Relaxed crystal structures

Lu2O3 (Pbcn), relaxed in r2SCAN:
{"group": "Pbcn", "cell": {"a": 8.138, "b": 5.619, "c": 5.75}, "sites": [["Lu", "8d", 0.1147, 0.2472, 0.0286], ["O", "4c", 0, 0.9562, 0.25], ["O", "8d", 0.1499, 0.3909, 0.3974]]}

Ti2O3 (Pbcn), relaxed in r2SCAN:
{"group": "Pbcn", "cell": {"a": 7.432, "b": 5.258, "c": 5.217}, "sites": [["Ti", "8d", 0.1028, 0.2576, 0.0186], ["O", "4c", 0, 0.9607, 0.25], ["O", "8d", 0.1561, 0.3879, 0.3935]]}

Ti2O3 (Pbcn), relaxed in PBEsol:
{"group": "Pbcn", "cell": {"a": 7.43, "b": 5.102, "c": 5.231}, "sites": [["Ti", "8d", 0.0986, 0.2595, 0.0348], ["O", "4c", 0, 0.9436, 0.25], ["O", "8d", 0.1568, 0.3867, 0.3992]]}

Tl2O3 (Pbcn), relaxed in r2SCAN:
{"group": "Pbcn", "cell": {"a": 8.363, "b": 5.76, "c": 5.814}, "sites": [["Tl", "8d", 0.1174, 0.2475, 0.0255], ["O", "4c", 0, 0.9612, 0.25], ["O", "8d", 0.1494, 0.3895, 0.3945]]}

Y2O3 (Pbcn), relaxed in r2SCAN:
{"group": "Pbcn", "cell": {"a": 8.323, "b": 5.763, "c": 5.878}, "sites": [["Y", "8d", 0.1147, 0.2473, 0.028], ["O", "4c", 0, 0.9577, 0.25], ["O", "8d", 0.1491, 0.3911, 0.3966]]}

Li2BeO2 (Pbcn), relaxed in r2SCAN:
{"group": "Pbcn", "cell": {"a": 7.517, "b": 4.592, "c": 4.419}, "sites": [["O", "8d", 0.1059, 0.2033, 0.0087], ["Be", "4c", 0, 0.9808, 0.25], ["Li", "8d", 0.1576, 0.4011, 0.3863]]}

Li2MgO2 (Pbcn), relaxed in r2SCAN:
{"group": "Pbcn", "cell": {"a": 7.071, "b": 5.074, "c": 5.307}, "sites": [["O", "8d", 0.1139, 0.2382, 0.0255], ["Mg", "4c", 0, 0.9637, 0.25], ["Li", "8d", 0.1441, 0.4104, 0.3997]]}
